Relaxed structures: P3121 IrGe4(0001) on P63/mmc V2AlC(0001)

3 cells of IrGe4(0001) on 13 of V2AlC(0001), with [1-100] along [7-5-20]; the film is strained by −3.4% and −3.4% in the plane and +2.5% along its normal. The learned potential PET-MAD placed the film on the substrate, for up to three pairs of terminations. DFT then relaxed up to 6 Å on each side of the interface, with the rest of the substrate held and the rest of the film rigid, and the same atoms of each slab alone.

The interface (26 Al, 26 C, 60 Ge, 15 Ir and 52 V atoms), relaxed in r2SCAN+rVV10:
179
Lattice="-2.8797 9.9757 0 -7.1993 -7.4818 0 0 0 38.4" pbc="T T F"
Al -7.198 -5.815 6.586
Al -5.758 -3.321 6.586
Al -7.198 -0.827 6.586
Al -4.318 -0.827 6.586
Al -1.438 -0.827 6.586
Al -8.638 1.667 6.586
Al -5.758 1.667 6.586
Al -2.878 1.667 6.586
Al -7.198 4.161 6.586
Al -4.318 4.161 6.586
Al -1.438 4.161 6.586
Al -5.758 6.655 6.586
Al -2.878 6.655 6.586
V -7.199 -4.155 8.79
V -4.319 -4.155 8.79
V -8.639 -1.661 8.79
V -5.759 -1.661 8.79
V -2.879 -1.661 8.79
V -7.199 0.833 8.79
V -4.319 0.833 8.79
V -1.439 0.833 8.79
V -8.639 3.327 8.79
V -5.759 3.327 8.79
V -2.879 3.327 8.79
V -4.319 5.821 8.79
V -2.879 8.315 8.79
C -7.199 -7.478 9.914
C -5.759 -4.984 9.914
C -7.199 -2.49 9.914
C -4.319 -2.49 9.914
C -8.639 0.003 9.914
C -5.759 0.003 9.914
C -2.88 0.004 9.914
C -7.199 2.497 9.914
C -4.319 2.497 9.914
C -1.44 2.497 9.914
C -5.759 4.991 9.914
C -2.88 4.991 9.914
C -4.319 7.485 9.914
V -7.199 -5.816 11.046
V -5.759 -3.323 11.046
V -7.199 -0.829 11.046
V -4.319 -0.829 11.046
V -1.44 -0.829 11.046
V -8.639 1.665 11.046
V -5.759 1.665 11.046
V -2.879 1.665 11.046
V -7.199 4.159 11.046
V -4.319 4.159 11.046
V -1.44 4.159 11.046
V -5.759 6.653 11.046
V -2.879 6.653 11.046
Al -7.199 -4.157 13.194
Al -4.32 -4.157 13.194
Al -8.639 -1.663 13.194
Al -5.76 -1.663 13.194
Al -2.88 -1.663 13.194
Al -7.199 0.831 13.194
Al -4.32 0.831 13.194
Al -1.44 0.831 13.194
Al -8.639 3.325 13.194
Al -5.76 3.325 13.194
Al -2.88 3.325 13.194
Al -4.32 5.819 13.194
Al -2.88 8.313 13.194
V -7.21 -5.822 15.33
V -8.652 1.642 15.317
V -5.739 1.66 15.336
V -7.187 4.176 15.311
V -4.3 4.183 15.35
V -5.752 -3.313 15.357
V -7.169 -0.83 15.35
V -4.335 -0.836 15.388
V -1.456 -0.844 15.353
V -2.87 1.668 15.354
V -1.431 4.147 15.364
V -5.763 6.674 15.358
V -2.895 6.657 15.355
C -5.747 -5.007 16.418
C -8.635 0.007 16.439
C -0.028 -0.021 16.428
C -7.19 2.492 16.39
C -7.174 -2.513 16.463
C -4.354 -2.498 16.522
C -5.753 0.006 16.539
C -2.904 -0.002 16.485
C -4.285 2.527 16.46
C -1.412 2.486 16.509
C -5.764 5.021 16.455
C -2.867 4.992 16.482
C -4.322 7.479 16.516
V -8.6 -1.633 17.523
V -7.224 0.858 17.548
V -8.636 3.301 17.477
V -5.75 3.357 17.501
V -7.112 -4.189 17.609
V -4.334 -4.189 17.593
V -2.92 -1.686 17.594
V -1.451 0.811 17.581
V -4.306 0.867 17.603
V -2.848 3.325 17.629
V -4.314 5.804 17.632
V -2.861 8.312 17.627
V -5.783 -1.663 17.692
Ge -6.566 2.295 19.51
Ge -7.159 -6.891 19.576
Ge -7.555 -2.745 19.561
Ge -1.635 -1.209 19.637
Ge -4.287 3.856 19.583
Ir -3.941 -0.327 19.723
Ir -7.982 4.316 19.702
Ir -2.655 5.728 19.733
Ge -8.127 0.074 19.808
Ge -2.393 1.746 19.927
Ge -6.12 5.909 20
Ge -5.947 -1.239 20.832
Ge -6.658 -4.443 21.163
Ge -5.087 1.401 21.19
Ge -3.736 7.211 21.351
Ge -7.764 3.036 21.944
Ge -2.082 4.64 21.907
Ge -3.37 -1.166 22.015
Ir -7.156 0.535 22.323
Ir -1.45 2.279 22.354
Ir -5.761 6.451 22.453
Ge -5.275 -3.131 22.758
Ge -9.494 0.96 22.856
Ge -3.792 2.615 22.851
Ge -6.843 -6.452 23.552
Ge -8.09 -1.434 23.636
Ge -3.961 5.167 23.579
Ge -5.362 -0.613 23.693
Ge -2.26 0.306 23.659
Ge -6.611 4.437 23.66
Ge -6.67 1.641 24.544
Ge -8.092 -4.197 24.57
Ge -5.211 7.439 24.637
Ir -6.273 -2.584 25.007
Ir -4.833 3.236 25.007
Ir -3.394 9.055 25.007
Ge -5.424 -4.893 25.433
Ge -3.984 0.926 25.433
Ge -2.544 6.745 25.433
Ge -4.153 -2.375 26.339
Ge -6.234 -0.404 26.341
Ge -0.474 1.259 26.341
Ge -8.473 1.782 26.339
Ge -2.713 3.445 26.339
Ge -4.794 5.415 26.341
Ge -7.44 -2.667 27.273
Ge -1.68 -1.004 27.273
Ge -6 3.152 27.273
Ir -4.03 -0.243 27.636
Ir -8.35 3.914 27.636
Ir -2.59 5.577 27.636
Ge -8.257 -0.012 28.085
Ge -2.497 1.65 28.085
Ge -6.817 5.807 28.085
Ge -5.912 -1.292 29.023
Ge -0.153 0.371 29.023
Ge -4.472 4.528 29.023
Ge -6.688 -4.31 29.084
Ge -5.248 1.509 29.084
Ge -3.809 7.329 29.084
Ge -3.392 -1.302 29.937
Ge -7.712 2.855 29.937
Ge -1.952 4.517 29.937
Ir -7.201 0.443 30.205
Ir -1.441 2.106 30.205
Ir -5.761 6.262 30.205
Ge -5.238 -3.222 30.936
Ge -9.558 0.935 30.936
Ge -3.798 2.597 30.936
Ge -7.134 -6.61 31.771
Ge -8.545 -1.308 31.834
Ge -5.694 -0.791 31.771
Ge -2.786 0.355 31.834
Ge -7.105 4.511 31.834
Ge -4.254 5.028 31.771

The strained slab of P3121 IrGe4(0001) alone (60 Ge and 15 Ir atoms), relaxed in r2SCAN+rVV10:
75
Lattice="-2.8797 9.9757 0 -7.1993 -7.4818 0 0 0 25.92" pbc="T T F"
Ge -7.955 -2.737 6.638
Ge -1.823 -1.223 6.584
Ge -7.337 -6.876 6.704
Ge -7.117 1.852 6.81
Ge -3.795 3.398 7.281
Ir -8.101 3.974 7.335
Ir -3.97 -0.381 7.461
Ir -2.955 5.599 7.502
Ge -8.31 -0.243 7.583
Ge -2.257 1.376 7.695
Ge -6.072 5.176 7.929
Ge -6.116 -1.43 8.128
Ge -6.731 -4.36 8.472
Ge -5.21 1.435 8.504
Ge -3.94 7.515 8.66
Ge -7.825 2.941 9.474
Ge -2.08 4.624 9.512
Ge -3.413 -1.236 9.567
Ir -7.2 0.52 9.809
Ir -1.464 2.269 9.898
Ir -5.763 6.39 9.992
Ge -5.316 -3.206 10.24
Ge -9.597 0.975 10.305
Ge -3.861 2.534 10.335
Ge -6.868 -6.464 11.071
Ge -3.963 5.148 11.148
Ge -8.078 -1.409 11.168
Ge -5.388 -0.656 11.153
Ge -2.295 0.278 11.168
Ge -6.65 4.394 11.182
Ge -8.101 -4.214 12.114
Ge -6.673 1.595 12.064
Ge -5.217 7.416 12.176
Ir -6.293 -2.598 12.525
Ir -4.853 3.221 12.525
Ir -3.413 9.04 12.525
Ge -5.443 -4.908 12.951
Ge -4.003 0.912 12.951
Ge -2.563 6.731 12.951
Ge -4.172 -2.389 13.857
Ge -6.253 -0.419 13.859
Ge -0.493 1.244 13.859
Ge -8.492 1.767 13.857
Ge -2.732 3.43 13.857
Ge -4.813 5.401 13.859
Ge -7.459 -2.682 14.791
Ge -1.7 -1.019 14.791
Ge -6.019 3.137 14.791
Ir -4.05 -0.257 15.154
Ir -8.369 3.899 15.154
Ir -2.61 5.562 15.154
Ge -8.276 -0.027 15.603
Ge -2.517 1.636 15.603
Ge -6.836 5.792 15.603
Ge -5.932 -1.306 16.541
Ge -0.172 0.356 16.541
Ge -4.492 4.513 16.541
Ge -6.708 -4.324 16.602
Ge -5.268 1.495 16.602
Ge -3.828 7.314 16.602
Ge -3.411 -1.316 17.455
Ge -7.731 2.84 17.455
Ge -1.971 4.503 17.455
Ir -7.22 0.428 17.723
Ir -1.461 2.091 17.723
Ir -5.78 6.247 17.723
Ge -5.257 -3.236 18.454
Ge -9.577 0.92 18.454
Ge -3.818 2.583 18.454
Ge -7.153 -6.625 19.289
Ge -5.713 -0.806 19.289
Ge -4.273 5.013 19.289
Ge -8.565 -1.322 19.352
Ge -2.805 0.34 19.352
Ge -7.125 4.497 19.352

The interface (26 Al, 26 C, 60 Ge, 15 Ir and 52 V atoms), relaxed in r2SCAN+rVV10:
179
Lattice="-2.8797 9.9757 0 -7.1993 -7.4818 0 0 0 38.4" pbc="T T F"
Al -7.198 -5.815 6.56
Al -5.758 -3.321 6.56
Al -7.198 -0.827 6.56
Al -4.318 -0.827 6.56
Al -1.438 -0.827 6.56
Al -8.638 1.667 6.56
Al -5.758 1.667 6.56
Al -2.878 1.667 6.56
Al -7.198 4.161 6.56
Al -4.318 4.161 6.56
Al -1.438 4.161 6.56
Al -5.758 6.655 6.56
Al -2.878 6.655 6.56
V -7.199 -4.155 8.765
V -4.319 -4.155 8.765
V -8.639 -1.661 8.765
V -5.759 -1.661 8.765
V -2.879 -1.661 8.765
V -7.199 0.833 8.765
V -4.319 0.833 8.765
V -1.439 0.833 8.765
V -8.639 3.327 8.765
V -5.759 3.327 8.765
V -2.879 3.327 8.765
V -4.319 5.821 8.765
V -2.879 8.315 8.765
C -7.199 -7.478 9.888
C -5.759 -4.984 9.888
C -7.199 -2.49 9.888
C -4.319 -2.49 9.888
C -8.639 0.003 9.888
C -5.759 0.003 9.888
C -2.88 0.004 9.888
C -7.199 2.497 9.888
C -4.319 2.497 9.888
C -1.44 2.497 9.888
C -5.759 4.991 9.888
C -2.88 4.991 9.888
C -4.319 7.485 9.888
V -7.199 -5.816 11.02
V -5.759 -3.323 11.02
V -7.199 -0.829 11.02
V -4.319 -0.829 11.02
V -1.44 -0.829 11.02
V -8.639 1.665 11.02
V -5.759 1.665 11.02
V -2.879 1.665 11.02
V -7.199 4.159 11.02
V -4.319 4.159 11.02
V -1.44 4.159 11.02
V -5.759 6.653 11.02
V -2.879 6.653 11.02
Al -7.199 -4.157 13.169
Al -4.32 -4.157 13.169
Al -8.639 -1.663 13.169
Al -5.76 -1.663 13.169
Al -2.88 -1.663 13.169
Al -7.199 0.831 13.169
Al -4.32 0.831 13.169
Al -1.44 0.831 13.169
Al -8.639 3.325 13.169
Al -5.76 3.325 13.169
Al -2.88 3.325 13.169
Al -4.32 5.819 13.169
Al -2.88 8.313 13.169
V -7.21 -5.82 15.327
V -5.739 -3.323 15.326
V -7.171 -0.81 15.287
V -4.307 -0.843 15.335
V -1.46 -0.827 15.34
V -8.649 1.7 15.315
V -5.761 1.7 15.323
V -2.892 1.663 15.336
V -1.439 4.15 15.286
V -4.33 4.166 15.329
V -5.771 6.629 15.348
V -2.895 6.678 15.284
V -7.199 4.166 15.353
C -7.167 -2.485 16.388
C -8.656 0.044 16.39
C -5.753 0.004 16.415
C -0.038 -0.004 16.449
C -1.474 2.488 16.443
C -2.87 5.021 16.379
C -4.316 7.451 16.438
C -5.783 -4.995 16.474
C -4.324 -2.494 16.503
C -2.876 0.001 16.484
C -7.197 2.524 16.495
C -4.32 2.519 16.456
C -5.752 4.976 16.508
V -8.607 -1.634 17.392
V -7.255 -4.117 17.506
V -7.187 0.839 17.503
V -4.35 0.83 17.537
V -4.354 -4.186 17.578
V -2.848 -1.702 17.565
V -5.777 -1.647 17.613
V -1.429 0.85 17.614
V -8.699 3.288 17.572
V -5.722 3.345 17.623
V -2.884 3.4 17.564
V -4.274 5.805 17.591
V -2.9 8.326 17.561
Ge -5.896 -3.342 19.452
Ge -8.634 0.995 19.516
Ge -3.613 2.125 19.54
Ge -2.341 5.533 19.527
Ge -3.699 -0.751 19.624
Ge -7.836 4.182 19.641
Ge -5.97 0.808 19.774
Ge -0.787 2.478 19.751
Ge -4.893 6.937 19.821
Ir -7.016 -7.111 20.546
Ir -4.152 4.406 20.579
Ir -5.708 -1.425 20.888
Ge -8.052 -0.843 21.195
Ge -2.274 0.577 21.179
Ge -6.396 4.852 21.36
Ge -3.705 8.264 21.808
Ge -3.763 -2.604 21.936
Ge -5.162 2.379 21.862
Ge -2.252 3.269 21.888
Ge -8.218 1.671 22.076
Ge -6.559 -3.246 22.319
Ge -6.666 -6.033 22.808
Ge -3.718 5.46 22.863
Ge -5.169 -0.292 22.991
Ir -3.322 1.341 23.341
Ir -4.758 -4.522 23.425
Ir -9.153 -0.315 23.368
Ge -2.492 -1.036 23.685
Ge -6.819 3.14 23.741
Ge -8.329 -2.584 23.85
Ge -4.746 -2.301 24.686
Ge -6.985 -0.115 24.684
Ge -1.225 1.547 24.684
Ge -9.065 1.855 24.686
Ge -3.306 3.518 24.686
Ge -5.545 5.704 24.684
Ge -5.951 -4.566 25.593
Ge -4.511 1.253 25.593
Ge -3.071 7.072 25.593
Ir -2.527 -2.146 26.008
Ir -6.846 2.011 26.008
Ir -1.087 3.673 26.008
Ge -6.716 -1.915 26.439
Ge -0.956 -0.253 26.439
Ge -5.276 3.904 26.439
Ge -3.78 -0.421 27.349
Ge -8.1 3.735 27.349
Ge -2.34 5.398 27.349
Ge -4.445 -3.155 27.404
Ge -8.764 1.002 27.404
Ge -3.005 2.664 27.404
Ge -7.692 -4.786 28.281
Ge -6.253 1.033 28.281
Ge -4.813 6.852 28.281
Ir -7.136 -7.187 28.635
Ir -5.696 -1.367 28.635
Ir -4.256 4.452 28.635
Ge -8.124 -0.958 29.094
Ge -2.364 0.705 29.094
Ge -6.684 4.862 29.094
Ge -6.67 -3.268 30.005
Ge -5.231 2.551 30.005
Ge -3.791 8.37 30.005
Ge -3.873 -2.439 30.304
Ge -8.193 1.717 30.304
Ge -2.433 3.38 30.304
Ge -6.68 -6.122 30.946
Ge -5.24 -0.302 30.946
Ge -3.8 5.517 30.946
Ir -4.856 -4.507 31.125
Ir -9.175 -0.35 31.125
Ir -3.416 1.312 31.125
Ge -8.243 -2.486 31.858
Ge -2.484 -0.824 31.858
Ge -6.804 3.333 31.858

The strained slab of P3121 IrGe4(0001) alone (60 Ge and 15 Ir atoms), relaxed in r2SCAN+rVV10:
75
Lattice="-2.8797 9.9757 0 -7.1993 -7.4818 0 0 0 25.92" pbc="T T F"
Ge -3.907 0.102 6.622
Ge -8.228 4.256 6.623
Ge -2.468 5.92 6.623
Ge -4.118 -2.491 6.679
Ge -8.439 1.662 6.679
Ge -2.679 3.326 6.679
Ge -7.549 -4.791 7.575
Ge -6.109 1.028 7.575
Ge -4.67 6.848 7.575
Ir -7.093 -7.139 8.265
Ir -5.653 -1.319 8.265
Ir -4.213 4.5 8.265
Ge -8.087 -0.921 8.512
Ge -2.328 0.742 8.512
Ge -6.647 4.898 8.512
Ge -6.6 -3.291 9.433
Ge -5.16 2.528 9.433
Ge -3.72 8.347 9.433
Ge -3.839 -2.559 9.459
Ge -8.158 1.598 9.459
Ge -2.399 3.26 9.459
Ge -6.647 -6.062 10.393
Ge -5.207 -0.243 10.393
Ge -3.767 5.576 10.393
Ir -4.824 -4.463 10.821
Ir -9.143 -0.307 10.821
Ir -3.384 1.356 10.82
Ge -8.287 -2.628 11.168
Ge -2.528 -0.965 11.168
Ge -6.847 3.191 11.168
Ge -4.785 -2.264 12.124
Ge -7.024 -0.078 12.123
Ge -1.264 1.584 12.123
Ge -9.104 1.892 12.124
Ge -3.345 3.555 12.124
Ge -5.584 5.741 12.123
Ge -5.99 -4.529 13.031
Ge -4.55 1.29 13.031
Ge -3.11 7.109 13.031
Ir -2.566 -2.109 13.447
Ir -6.886 2.047 13.447
Ir -1.126 3.71 13.447
Ge -6.755 -1.879 13.877
Ge -0.996 -0.216 13.877
Ge -5.315 3.941 13.877
Ge -4.484 -3.118 14.842
Ge -3.819 -0.384 14.787
Ge -8.803 1.038 14.842
Ge -3.044 2.701 14.842
Ge -8.139 3.772 14.787
Ge -2.379 5.435 14.787
Ge -7.732 -4.749 15.719
Ge -6.292 1.07 15.719
Ge -4.852 6.889 15.719
Ir -7.175 -7.15 16.073
Ir -5.735 -1.331 16.073
Ir -4.295 4.488 16.073
Ge -8.163 -0.921 16.532
Ge -2.404 0.742 16.532
Ge -6.723 4.898 16.532
Ge -6.71 -3.231 17.443
Ge -5.27 2.588 17.443
Ge -3.83 8.407 17.443
Ge -3.912 -2.403 17.743
Ge -8.232 1.754 17.743
Ge -2.473 3.416 17.743
Ge -6.719 -6.085 18.384
Ge -5.279 -0.266 18.384
Ge -3.839 5.553 18.384
Ir -4.895 -4.47 18.564
Ir -9.214 -0.313 18.564
Ir -3.455 1.349 18.564
Ge -8.283 -2.45 19.297
Ge -2.523 -0.787 19.297
Ge -6.843 3.37 19.297

The interface (26 Al, 26 C, 60 Ge, 15 Ir and 52 V atoms), relaxed in r2SCAN+rVV10:
179
Lattice="-2.8797 9.9757 0 -7.1993 -7.4818 0 0 0 40.32" pbc="T T F"
Al -7.198 -5.815 7.331
Al -5.758 -3.321 7.331
Al -7.198 -0.827 7.331
Al -4.318 -0.827 7.331
Al -1.438 -0.827 7.331
Al -8.638 1.667 7.331
Al -5.758 1.667 7.331
Al -2.878 1.667 7.331
Al -7.198 4.161 7.331
Al -4.318 4.161 7.331
Al -1.438 4.161 7.331
Al -5.758 6.655 7.331
Al -2.878 6.655 7.331
V -7.199 -4.155 9.536
V -4.319 -4.155 9.536
V -8.639 -1.661 9.536
V -5.759 -1.661 9.536
V -2.879 -1.661 9.536
V -7.199 0.833 9.536
V -4.319 0.833 9.536
V -1.439 0.833 9.536
V -8.639 3.327 9.536
V -5.759 3.327 9.536
V -2.879 3.327 9.536
V -4.319 5.821 9.536
V -2.879 8.315 9.536
C -7.199 -7.478 10.659
C -5.759 -4.984 10.659
C -7.199 -2.49 10.659
C -4.319 -2.49 10.659
C -8.639 0.003 10.659
C -5.759 0.003 10.659
C -2.88 0.004 10.659
C -7.199 2.497 10.659
C -4.319 2.497 10.659
C -1.44 2.497 10.659
C -5.759 4.991 10.659
C -2.88 4.991 10.659
C -4.319 7.485 10.659
V -7.199 -5.816 11.791
V -5.759 -3.323 11.791
V -7.199 -0.829 11.791
V -4.319 -0.829 11.791
V -1.44 -0.829 11.791
V -8.639 1.665 11.791
V -5.759 1.665 11.791
V -2.879 1.665 11.791
V -7.199 4.159 11.791
V -4.319 4.159 11.791
V -1.44 4.159 11.791
V -5.759 6.653 11.791
V -2.879 6.653 11.791
Al -7.199 -4.157 13.94
Al -4.32 -4.157 13.94
Al -8.639 -1.663 13.94
Al -5.76 -1.663 13.94
Al -2.88 -1.663 13.94
Al -7.199 0.831 13.94
Al -4.32 0.831 13.94
Al -1.44 0.831 13.94
Al -8.639 3.325 13.94
Al -5.76 3.325 13.94
Al -2.88 3.325 13.94
Al -4.32 5.819 13.94
Al -2.88 8.313 13.94
V -7.193 -5.828 16.092
V -5.75 -3.345 16.119
V -7.176 -0.852 16.096
V -4.306 -0.84 16.14
V -1.458 -0.828 16.11
V -2.897 1.629 16.105
V -8.629 1.68 16.059
V -5.752 1.653 16.108
V -4.349 4.139 16.052
V -7.221 4.159 16.107
V -1.405 4.157 16.085
V -5.781 6.678 16.107
V -2.874 6.663 16.053
C -8.627 -0.016 17.149
C -2.858 4.989 17.114
C -10.065 2.49 17.19
C -7.21 2.508 17.233
C -4.343 2.471 17.245
C -1.432 2.469 17.186
C -5.778 4.99 17.19
C -4.314 7.502 17.24
C -5.8 -5.01 17.271
C -7.202 -2.515 17.266
C -4.306 -2.508 17.288
C -5.738 0 17.257
C -2.893 -0.022 17.281
V -2.893 3.334 18.195
V -4.291 5.799 18.191
V -5.758 -1.687 18.302
V -7.2 0.824 18.258
V -1.434 0.793 18.341
V -5.789 3.353 18.342
V -2.81 8.328 18.264
V -7.238 -4.193 18.363
V -4.342 -4.209 18.355
V -8.674 -1.658 18.394
V -2.864 -1.672 18.435
V -4.307 0.815 18.44
V -8.658 3.325 18.389
Ge -8.508 0.22 20.225
Ge -2.249 2.192 20.233
Ge -3.337 4.723 20.186
Ge -5.67 5.992 20.231
Ge -6.276 1.888 20.349
Ge -3.192 9.62 20.404
Ge -6.372 -2.48 20.519
Ir -7.154 4.131 20.782
Ir -2.767 -0.075 20.941
Ir -8.627 -1.84 21.452
Ge -7.966 -4.152 21.725
Ge -2.323 -2.298 21.82
Ge -4.459 1.536 22.025
Ge -4.788 -1.124 22.14
Ge -8.875 3.035 22.242
Ge -5.425 -4.235 22.279
Ge -2.595 7.491 22.591
Ge -3.358 4.471 22.689
Ge -5.959 4.377 23.086
Ge -1.767 0.393 23.265
Ge -7.479 -1.358 23.519
Ir -7.257 -5.325 23.781
Ir -5.882 0.465 23.818
Ir -4.5 6.394 23.874
Ge -4.024 -2.913 24.047
Ge -8.217 1.338 24.105
Ge -2.38 2.88 24.285
Ge -3.71 0.719 24.999
Ge -5.764 2.65 25.048
Ge -5.088 -5.154 25.096
Ge -7.181 -3.204 25.143
Ge -1.458 -1.409 25.098
Ge -2.297 6.542 25.159
Ge -7.359 -6.458 26.01
Ge -5.919 -0.639 26.01
Ge -4.479 5.18 26.01
Ir -5.071 -2.942 26.424
Ir -9.39 1.214 26.424
Ir -3.631 2.877 26.424
Ge -3.242 -1.296 26.851
Ge -7.561 2.861 26.851
Ge -1.802 4.524 26.851
Ge -7.612 0.038 27.749
Ge -1.853 1.701 27.749
Ge -6.172 5.857 27.749
Ge -6.035 -4.906 27.776
Ge -4.596 0.913 27.776
Ge -3.156 6.733 27.776
Ge -6.067 -2.312 28.687
Ge -4.627 3.507 28.687
Ge -3.188 9.326 28.687
Ir -8.488 -1.913 29.051
Ir -2.729 -0.25 29.051
Ir -7.048 3.906 29.051
Ge -8.006 -4.309 29.517
Ge -6.566 1.51 29.517
Ge -5.127 7.329 29.517
Ge -5.309 -4.19 30.425
Ge -3.869 1.63 30.425
Ge -2.429 7.449 30.425
Ge -4.61 -1.226 30.473
Ge -8.93 2.93 30.473
Ge -3.171 4.593 30.473
Ge -7.553 -1.262 31.48
Ge -1.793 0.401 31.48
Ge -6.113 4.558 31.48
Ir -7.272 -5.249 31.608
Ir -5.832 0.57 31.608
Ir -4.393 6.389 31.608
Ge -3.726 -2.798 32.325
Ge -8.045 1.359 32.325
Ge -2.286 3.022 32.325
Ge -5.338 -4.726 33.01
Ge -3.898 1.093 33.01
Ge -2.459 6.912 33.01

The strained slab of P3121 IrGe4(0001) alone (60 Ge and 15 Ir atoms), relaxed in r2SCAN+rVV10:
75
Lattice="-2.8797 9.9757 0 -7.1993 -7.4818 0 0 0 26.88" pbc="T T F"
Ge -3.984 -3.986 6.938
Ge -8.303 0.17 6.939
Ge -2.544 1.833 6.939
Ge -6.033 -2.387 7.555
Ge -4.594 3.432 7.554
Ge -3.154 9.251 7.554
Ir -8.391 -1.925 8.201
Ir -2.631 -0.263 8.201
Ir -6.951 3.894 8.201
Ge -6.665 1.465 8.454
Ge -0.906 3.128 8.454
Ge -5.225 7.284 8.453
Ge -5.489 -4.314 9.245
Ge -4.05 1.505 9.245
Ge -2.61 7.324 9.245
Ge -4.637 -1.213 9.316
Ge -8.957 2.943 9.315
Ge -3.197 4.606 9.316
Ge -7.442 -1.42 10.339
Ge -1.683 0.242 10.339
Ge -6.002 4.399 10.339
Ir -7.316 -5.361 10.725
Ir -5.877 0.458 10.725
Ir -4.437 6.277 10.725
Ge -3.929 -2.957 11.079
Ge -8.249 1.2 11.079
Ge -2.489 2.862 11.079
Ge -5.134 -5.181 12.031
Ge -3.694 0.639 12.031
Ge -2.254 6.458 12.031
Ge -7.192 -3.252 12.056
Ge -5.752 2.567 12.056
Ge -4.312 8.386 12.056
Ge -7.351 -6.524 12.95
Ge -5.911 -0.705 12.95
Ge -4.472 5.114 12.95
Ir -5.063 -3.008 13.364
Ir -9.382 1.149 13.364
Ir -3.623 2.811 13.364
Ge -3.234 -1.361 13.79
Ge -7.554 2.795 13.79
Ge -1.794 4.458 13.79
Ge -6.028 -4.971 14.716
Ge -7.604 -0.027 14.689
Ge -4.588 0.848 14.716
Ge -1.845 1.635 14.689
Ge -6.164 5.792 14.689
Ge -3.148 6.667 14.716
Ge -6.059 -2.377 15.626
Ge -4.62 3.442 15.626
Ge -3.18 9.261 15.626
Ir -8.481 -1.978 15.991
Ir -2.721 -0.316 15.991
Ir -7.041 3.841 15.991
Ge -7.999 -4.375 16.456
Ge -6.559 1.444 16.456
Ge -5.119 7.263 16.456
Ge -5.301 -4.255 17.365
Ge -4.603 -1.292 17.412
Ge -3.861 1.564 17.365
Ge -8.922 2.865 17.412
Ge -3.163 4.527 17.412
Ge -2.421 7.383 17.365
Ge -7.545 -1.327 18.419
Ge -1.786 0.335 18.419
Ge -6.105 4.492 18.419
Ir -7.264 -5.315 18.547
Ir -5.825 0.504 18.547
Ir -4.385 6.323 18.547
Ge -3.718 -2.863 19.265
Ge -8.038 1.293 19.265
Ge -2.278 2.956 19.265
Ge -5.33 -4.792 19.95
Ge -3.891 1.028 19.95
Ge -2.451 6.847 19.95
